Relaxed surfaces of SrBi2Ta2O9 (Cmc21)

Miller indices refer to the conventional cell with roughly a = 25.1 Å, b = 5.5 Å, c = 5.5 Å. A slab's termination, or an adsorbate's site, needn't be the most stable one. Unless it was free, the lattice is the bulk crystal's, which may come from another functional.

A (100) slab (4 Bi, 18 O, 2 Sr and 4 Ta atoms), relaxed in r2SCAN:
28
Lattice="5.5518 0 0 0 5.5572 0 0 0 27.9565" pbc="T T F"
O 2.465 1.337 7.687
O 3.087 4.115 7.687
Bi 3.718 0.172 8.778
Bi 1.834 2.95 8.778
O 3.546 2.609 10.106
O 2.006 5.388 10.106
O 5.532 1.231 11.822
O 0.019 4.01 11.822
Ta 4.135 2.654 11.902
Ta 1.416 5.433 11.902
O 2.763 1.254 12.366
O 2.789 4.032 12.366
O 4.442 2.63 13.978
Sr 1.372 2.656 13.978
O 1.109 5.408 13.978
Sr 4.18 5.434 13.978
O 2.763 1.254 15.591
O 2.789 4.032 15.591
O 5.532 1.231 16.134
Ta 4.135 2.654 16.055
O 0.019 4.01 16.134
Ta 1.416 5.433 16.055
O 3.546 2.609 17.85
O 2.006 5.388 17.85
Bi 3.718 0.172 19.178
Bi 1.834 2.95 19.178
O 2.465 1.337 20.27
O 3.087 4.115 20.27

A (100) slab (4 Bi, 18 O, 2 Sr and 4 Ta atoms), relaxed in r2SCAN with the first 10 atoms held:
28
Lattice="5.5518 0 0 0 5.5572 0 0 0 26.2736" pbc="T T F"
O 1.014 2.512 11.639
O 4.537 5.291 11.639
Bi 1.209 0.338 12.725
Bi 4.343 3.117 12.725
O 2.662 1.5 13.991
O 5.438 1.5 13.978
O 0.113 4.279 13.978
O 2.889 4.279 13.991
Bi 3.985 0.338 15.245
Bi 1.567 3.117 15.245
O 1.607 2.513 7.729
O 3.945 5.292 7.729
Sr 4.102 2.707 7.836
Sr 1.45 5.486 7.836
O 5.441 1.295 9.418
O 0.111 4.073 9.418
O 2.635 1.052 9.812
Ta 1.38 2.65 9.784
O 2.917 3.83 9.812
Ta 4.172 5.429 9.784
O 3.897 2.619 16.221
O 1.654 5.398 16.221
Ta 4.128 2.676 18.048
Ta 1.424 5.454 18.048
O 5.542 1.247 18.203
O 0.01 4.025 18.203
O 2.782 1.242 18.458
O 2.77 4.021 18.458

A (111) slab (12 Bi, 54 O, 6 Sr and 12 Ta atoms), relaxed in r2SCAN with the first 28 atoms held:
84
Lattice="7.8553 0 0 1.9619 12.722 0 0 0 26.3383" pbc="T T F"
Bi 7.248 3.583 11.583
O 3.03 7.233 11.581
O 1.149 4.839 11.663
Bi 3.067 3.544 11.832
O 4.916 4.827 11.823
O 6.429 7.152 12.103
O 8.701 9.016 12.063
Ta 2.851 9.005 12.195
Ta 6.763 9.002 12.211
O 4.765 9.392 12.294
O 6.885 11.107 12.303
O 2.617 11.054 12.639
O 6.739 0.449 12.712
O 2.803 0.021 12.818
Ta 0.889 0.419 12.841
O 1.068 2.294 12.797
Ta 4.801 0.417 12.857
O 4.467 2.212 13.319
O 7.042 4.549 13.605
O 2.954 4.511 13.762
Bi 5.286 5.77 13.912
O 2.705 8.697 14.109
Bi 1.106 5.731 14.162
O 6.803 9.1 14.163
Sr 4.813 10.766 14.487
Sr 8.757 10.768 14.47
O 6.803 12.451 14.686
O 0.743 0.129 14.758
Bi 3.356 4.181 7.714
Bi 7.197 4.275 7.718
O 1.155 5.325 7.948
O 5.004 5.398 7.875
O 4.75 9.705 8.018
O 6.816 7.711 8.143
O 2.793 11.726 8.147
O 0.586 2.506 8.234
O 4.818 2.543 8.152
O 8.694 9.803 8.163
Ta 6.73 9.468 8.375
Ta 2.825 9.592 8.41
O 2.747 7.765 8.505
O 6.635 11.693 8.562
Ta 0.835 0.74 8.884
O 2.761 0.89 8.879
Ta 4.764 0.825 8.976
O 6.686 0.693 9.094
O 3.129 4.966 9.718
O 6.89 4.883 9.751
Bi 1.384 6.389 9.819
Bi 5.06 6.233 10.006
O 6.632 9.485 10.225
O 2.873 9.86 10.244
Sr 4.861 11.397 10.621
Sr 8.694 11.354 10.615
O 0.892 0.337 10.747
O 4.613 0.77 10.854
Bi 3.399 2.878 15.598
O 5.066 4.289 15.574
O 1.035 4.231 15.749
Bi 7.093 2.707 15.948
O 6.757 6.531 15.887
O 4.741 8.357 16.029
O 2.389 6.551 16.084
O 2.988 10.493 16.149
Ta 2.826 8.509 16.238
Ta 6.754 8.502 16.25
O 8.665 8.837 16.19
O 6.426 10.47 16.392
O 5.029 1.692 16.694
O 8.703 12.094 16.67
O 4.78 12.576 16.653
Ta 6.769 12.482 16.826
Ta 2.834 12.509 16.866
O 0.59 1.627 17.184
Bi 5.396 5.392 17.377
O 3.284 4.12 17.489
Bi 1.523 5.228 17.538
O 6.917 4.031 17.639
O 6.693 8.456 18.103
O 2.827 8.597 18.093
Sr 4.812 10.243 18.364
Sr 8.706 10.239 18.408
O 2.846 11.723 18.548
O 6.747 11.889 18.58

A (110) slab (8 Bi, 36 O, 4 Sr and 8 Ta atoms), relaxed in r2SCAN:
56
Lattice="5.5572 0 0 0 12.8724 0 0 0 25.4829" pbc="T T F"
O 4.656 10.914 7.107
O 0.626 0.602 7.943
Bi 2.971 6.963 7.942
O 5.143 8.068 8.076
Ta 5.325 9.882 8.401
Sr 2.747 12.468 8.35
O 3.739 1.922 8.545
O 1.537 5.541 8.726
O 4.199 5.523 8.755
Ta 5.376 1.465 9.31
O 1.393 10.383 9.294
O 4.115 10.321 9.749
O 0.524 3.111 9.839
Bi 2.758 3.93 9.787
O 2.68 7.906 9.816
Bi 0.115 6.337 10.131
O 1.343 0.513 10.522
O 4.214 0.426 10.633
Ta 2.652 9.48 10.917
O 4.365 4.924 11.422
O 1.542 5.044 11.443
Sr 0.017 11.45 11.446
O 2.612 11.315 11.674
Ta 2.687 0.628 11.858
O 2.73 2.451 11.985
O 1.099 9.084 11.973
O 3.936 8.972 12.22
Bi 0.267 3.534 12.387
Bi 3.046 5.747 13.096
O 1.157 0.309 13.263
O 3.877 0.196 13.51
O 5.509 6.829 13.498
Ta 5.465 8.652 13.625
O 5.391 10.838 13.809
O 4.321 4.237 14.04
Sr 2.796 10.703 14.037
O 1.586 4.356 14.061
Ta 5.431 12.673 14.566
O 1.435 8.855 14.85
O 4.121 8.768 14.961
Bi 2.893 2.943 15.352
O 3.302 6.169 15.644
O 5.459 1.374 15.667
Bi 5.536 5.351 15.696
O 1.336 11.832 15.734
Ta 2.597 7.816 16.173
O 4.171 11.77 16.189
O 1.42 3.758 16.728
O 4.316 3.74 16.757
O 0.96 7.359 16.938
Sr 5.525 9.685 17.133
Ta 2.546 12.271 17.082
O 2.364 1.213 17.407
Bi 0.192 2.317 17.541
O 3.404 8.679 17.54
O 1.878 11.24 18.376

A (311) slab (12 Bi, 54 O, 6 Sr and 12 Ta atoms), relaxed in r2SCAN with the first 34 atoms held:
84
Lattice="7.8553 0 0 -1.9695 13.8817 0 0 0 27.1337" pbc="T T F"
Sr 0.902 6.843 11.463
Sr 4.813 6.836 11.478
O -1.426 11.165 11.522
O 2.505 2.365 11.735
O -1.052 8.398 12.141
O 4.777 4.167 12.218
Ta 6.783 4.119 12.341
O 2.705 8.763 12.321
Ta 2.839 4.112 12.356
O 1.149 13.328 12.45
O 0.841 4.463 12.545
O 4.916 13.248 12.59
O 2.961 6.107 13.033
Bi 1.362 0.533 13.086
Bi 5.037 0.426 13.315
O 6.549 5.963 13.341
Bi 5.286 11.299 13.794
O 0.841 7.534 13.985
O 4.777 7.974 14.003
Bi 1.106 11.192 14.023
O 6.636 3.288 14.093
Ta -1.072 7.91 14.118
Ta 2.839 7.903 14.133
O -0.813 12.483 14.223
O 2.879 3.66 14.257
O 2.954 12.427 14.373
O -0.894 9.722 14.599
O 3.037 0.923 14.813
Sr 0.889 5.169 15.034
Sr 4.833 5.176 15.019
O 2.505 9.498 15.078
O 6.437 0.699 15.291
O 2.879 6.731 15.697
O 0.853 2.5 15.774
O 2.872 4.358 7.761
O 6.626 4.074 8.426
O 0.8 6.057 8.633
Ta 2.798 5.763 8.798
O 4.77 6.166 8.823
O 7.226 0.991 8.904
Ta 6.742 5.839 8.925
O 2.975 0.897 8.993
Bi 5.616 2.214 9.37
O -1.043 7.901 9.478
Bi 1.337 2.003 9.624
O 2.652 7.84 9.568
O 3.027 11.3 10.185
Bi 1.301 13.04 10.228
Bi 5.044 12.942 10.393
O 2.704 5.071 10.544
O 4.759 9.281 10.524
Ta 2.816 9.46 10.528
O 0.811 9.722 10.497
Ta -1.11 9.462 10.649
O 5.119 0.231 10.669
O 6.798 5.474 10.754
O 1.041 0.221 10.862
O 6.839 2.681 11.129
O 6.604 7.248 15.891
O 5.094 11.803 15.942
Ta 2.849 2.431 15.976
Ta 6.759 2.412 16.012
O 4.785 2.861 16.109
O 1.057 11.688 16.09
O 6.942 4.513 16.545
Bi 3.204 12.689 16.548
Bi -0.865 12.466 16.749
O 2.557 4.348 16.771
Bi 5.464 9.117 17.257
Bi 1.77 9.39 17.275
O 4.803 5.777 17.518
O 0.873 6.296 17.645
O 3.227 10.799 17.645
O 2.806 1.846 17.749
O -0.965 10.636 17.74
O 6.797 2.059 17.844
Ta 2.868 6.055 17.786
Ta 6.792 6.057 17.856
O 3.151 8 18.106
Sr 0.927 3.448 18.534
Sr 4.788 3.442 18.588
O 6.417 7.83 18.562
O 6.815 4.886 19.256
O 2.832 5.024 19.306

A (511) slab (16 Bi, 72 O, 8 Sr and 16 Ta atoms), relaxed in r2SCAN with the first 46 atoms held:
112
Lattice="7.8553 0 0 1.9543 15.9502 0 0 0 27.5129" pbc="T T F"
O 6.422 6.15 11.523
O 7.035 3.146 11.569
O 2.947 3.037 11.688
O 8.681 13.105 11.773
O 4.762 13.53 11.889
Ta 2.823 13.432 12.001
Ta 6.768 13.442 11.988
Sr 4.818 10.576 12.256
Sr 8.729 10.566 12.269
Bi 3.316 0.868 12.427
Bi 5.278 4.063 12.431
O 8.693 7.799 12.396
Ta 2.844 7.725 12.505
Ta 6.755 7.715 12.518
Bi 6.991 0.712 12.627
Bi 1.098 3.907 12.631
O 4.757 8.014 12.78
O 6.946 15.101 12.861
O 5.073 1.926 13.109
O 0.985 1.838 13.243
O 2.864 11.941 13.264
O 2.49 14.776 13.277
O 6.621 12.256 13.521
O 6.877 9.508 13.622
O 2.61 9.299 13.89
O 2.697 6.524 14.027
O 6.953 4.058 14.202
O 6.795 6.85 14.271
O 2.498 3.733 14.618
O 3.111 0.728 14.664
O 6.878 0.619 14.783
O 4.757 10.687 14.868
O 8.693 11.113 14.984
Ta 2.844 11.024 15.083
Ta 6.755 11.014 15.096
Sr 4.805 8.148 15.364
Sr 8.749 8.158 15.351
Bi 1.354 1.645 15.527
O 4.769 5.381 15.491
Bi 9.202 14.4 15.523
Ta 2.831 5.297 15.614
Ta 6.775 5.307 15.601
Bi 5.029 1.489 15.726
Bi 5.022 14.244 15.722
O 0.833 5.596 15.876
O 3.022 12.683 15.956
O 2.758 11.193 7.942
O 2.793 14.314 7.942
O 5.51 15.242 7.903
O 6.78 11.494 8.13
O 6.535 0.237 8.487
O 3.152 5.374 8.526
O 6.577 8.45 8.508
Sr 4.653 12.716 8.481
O 6.945 5.522 8.617
O 2.893 8.281 8.62
O 1.415 1.405 8.82
Sr 8.841 12.609 8.84
Ta 2.463 15.791 8.94
Ta 6.731 15.732 9.098
Bi 1.683 6.56 9.332
Ta 2.842 9.987 9.332
Bi 3.058 3.379 9.432
Bi 7.059 3.566 9.359
Bi 5.476 6.772 9.382
Ta 6.723 10.122 9.381
O 4.747 10.309 9.607
O 8.71 10.216 9.703
O 6.911 14.178 10.076
O 5.051 4.075 10.23
O 1.132 4.277 10.162
O 4.257 1.045 10.329
O 2.891 12.161 10.508
O 2.562 15.104 10.689
O 6.653 11.658 10.949
O 6.586 8.937 11.095
O 2.911 6.421 11.164
O 2.85 9.276 11.299
O 3.12 15.452 16.334
O 6.762 9.526 16.362
O 6.887 15.379 16.412
O 6.355 12.341 16.494
O 2.946 7.11 16.722
O 2.649 9.959 16.705
O 6.875 3.782 17.035
O 6.512 6.713 17.115
O 3.31 1.505 17.471
O 2.801 4.455 17.497
O 8.971 14.526 17.778
O 8.681 8.249 17.906
O 4.945 14.211 17.884
Ta 6.759 8.535 18.247
O 4.767 8.657 18.152
Ta 2.824 8.461 18.274
Bi 1.447 11.509 18.368
Ta 2.851 2.924 18.548
Bi 5.603 11.825 18.507
O 6.126 1.395 18.585
Bi 7.034 15.079 18.608
Ta 7.066 2.95 18.688
Sr 8.573 5.975 18.749
Bi 3.017 14.836 18.702
O 7.06 10.292 18.979
O 1.051 2.607 19.116
Sr 4.893 5.885 19.16
O 2.877 12.853 19.233
O 7.142 13.012 19.219
O 2.421 9.985 19.387
O 2.785 7.055 19.484
O 6.765 7.391 19.687
O 4.026 3.387 19.796
O 6.708 4.319 19.807

A (011) slab (24 Bi, 108 O, 12 Sr and 24 Ta atoms), relaxed in r2SCAN with the first 58 atoms held:
168
Lattice="7.8553 0 0 0 25.1391 0 0 0 27.1829" pbc="T T F"
Bi 3.067 5.025 11.628
Bi 3.067 20.114 11.628
O 1.068 3.939 12.773
O 1.068 21.2 12.773
O 4.923 0 12.889
O 6.739 2.102 12.974
O 6.739 23.037 12.974
O 2.803 1.696 13.145
Ta 0.889 2.093 13.107
Ta 4.801 2.093 13.123
O 2.705 10.467 13.081
O 6.803 10.874 13.072
Sr 0.902 12.57 13.119
Sr 4.813 12.57 13.135
O 6.803 14.265 13.072
O 2.705 14.672 13.081
Ta 0.889 23.046 13.107
Ta 4.801 23.046 13.123
O 2.803 23.443 13.145
O 0.655 0 13.229
O 7.042 6.291 13.224
O 7.042 18.848 13.224
O 4.467 3.939 13.302
Bi 5.286 7.545 13.339
Bi 5.286 17.594 13.339
O 4.467 21.2 13.302
O 2.954 6.278 13.384
O 2.954 18.861 13.384
Bi 1.106 7.545 13.591
Bi 1.106 17.594 13.591
O 6.961 8.631 14.737
O 6.961 16.508 14.737
O 4.777 10.467 14.938
O 2.961 12.57 14.853
O 4.777 14.672 14.938
O 4.841 1.696 15.036
O 0.743 2.102 15.045
O 0.743 23.037 15.045
O 4.841 23.443 15.036
Sr 2.851 0 15.099
Sr 6.795 0 15.083
Ta 2.839 10.476 15.087
Ta 6.783 10.476 15.07
O 0.841 10.874 15.109
O 0.841 14.265 15.109
Ta 2.839 14.663 15.087
Ta 6.783 14.663 15.07
O 5.081 6.278 15.188
O 6.549 12.57 15.193
O 5.081 18.861 15.188
Bi 3.324 5.025 15.303
O 0.993 6.291 15.348
O 2.505 8.631 15.265
O 2.505 16.508 15.265
O 0.993 18.848 15.348
Bi 3.324 20.114 15.303
Bi 6.999 5.025 15.555
Bi 6.999 20.114 15.555
Bi 6.739 4.582 7.538
O 5.136 3.32 7.931
O 0.48 3.356 8.013
O 0.905 0.058 8.67
O 2.81 23.171 8.896
O 4.953 21.229 9.026
O 6.765 23.355 9.033
O 4.693 0.075 9.094
Ta 0.866 1.828 9.145
O 2.803 2.114 9.086
Sr 4.805 12.549 9.126
Ta 4.782 1.93 9.215
O 6.671 10.75 9.163
O 2.789 10.948 9.169
Sr 0.827 12.611 9.17
O 2.819 14.117 9.18
O 6.646 14.284 9.173
Ta 4.791 22.958 9.225
O 6.715 5.762 9.265
Ta 0.872 23.038 9.275
O 3.141 6.269 9.433
O 6.733 1.835 9.482
O 3.14 18.919 9.483
Bi 1.524 17.665 9.611
O 7.026 18.699 9.574
O 0.761 21.276 9.556
Bi 5.046 7.513 9.744
Bi 1.587 7.622 9.685
Bi 5.155 17.679 9.692
O 3.153 8.554 10.79
O 2.989 16.501 10.824
O 0.858 10.144 11.015
Ta 6.786 10.505 11.002
Ta 2.839 10.602 11.005
Ta 2.833 14.608 10.984
Ta 6.736 14.586 11.013
O 0.829 14.704 11.023
O 0.965 1.693 11.055
O 4.61 2.181 11.088
O 7.067 12.497 11.1
O 4.682 23.155 11.079
O 0.929 23.584 11.054
Sr 2.911 0.014 11.179
O 1.041 6.297 11.238
O 6.312 8.575 11.21
O 4.756 10.901 11.154
O 4.732 14.1 11.165
O 6.257 16.431 11.233
Bi 7.188 20.056 11.209
Sr 6.759 25.118 11.184
O 2.483 12.509 11.315
O 5.036 6.174 11.433
O 1.162 18.785 11.371
Bi 7.133 5.007 11.509
O 4.976 18.879 11.466
O 5.043 3.927 16.765
O 1.036 25.108 16.785
O 6.714 1.566 17.033
O 2.783 2.107 16.975
Sr 0.817 12.543 17.038
Sr 4.861 12.566 17.038
O 2.771 22.919 16.988
O 4.408 25.108 17.041
Ta 4.791 2.113 17.125
O 6.69 10.608 17.1
O 2.863 10.979 17.091
O 2.856 14.185 17.083
O 6.727 14.61 17.103
O 6.694 23.486 17.097
Ta 0.825 2.102 17.152
O 0.389 3.924 17.237
O 3.131 6.245 17.208
O 3.113 18.947 17.223
O 4.806 21.159 17.153
Ta 0.87 23.194 17.184
Ta 4.778 23.206 17.206
O 6.87 6.201 17.311
O 0.425 21.219 17.308
O 6.924 18.902 17.41
Bi 1.396 17.644 17.458
Bi 1.335 7.348 17.568
Bi 5.101 17.492 17.926
Bi 4.965 7.3 17.962
O 3.026 16.5 18.702
Bi 3.454 20.409 18.781
O 2.945 8.797 18.936
Ta 2.849 10.614 18.928
Ta 2.888 14.553 18.911
Sr 2.835 0.171 19.018
O 0.825 1.608 18.952
O 4.801 1.759 18.958
Ta 6.75 10.567 18.981
Ta 6.822 14.649 18.959
Bi 7.408 20.245 18.978
O 4.697 23.388 19.05
O 0.873 23.545 19.005
Sr 6.716 0.103 19.057
O 0.869 10.699 19.095
O 6.86 12.704 19.111
O 1.299 19.118 19.122
Bi 7.163 4.969 19.152
O 4.767 10.951 19.153
O 4.787 14.435 19.163
O 0.889 14.774 19.161
O 0.917 6.242 19.283
O 2.668 12.69 19.342
O 6.505 16.491 19.275
O 4.933 19.054 19.344
O 5.341 6.041 19.498
O 6.573 8.874 19.452
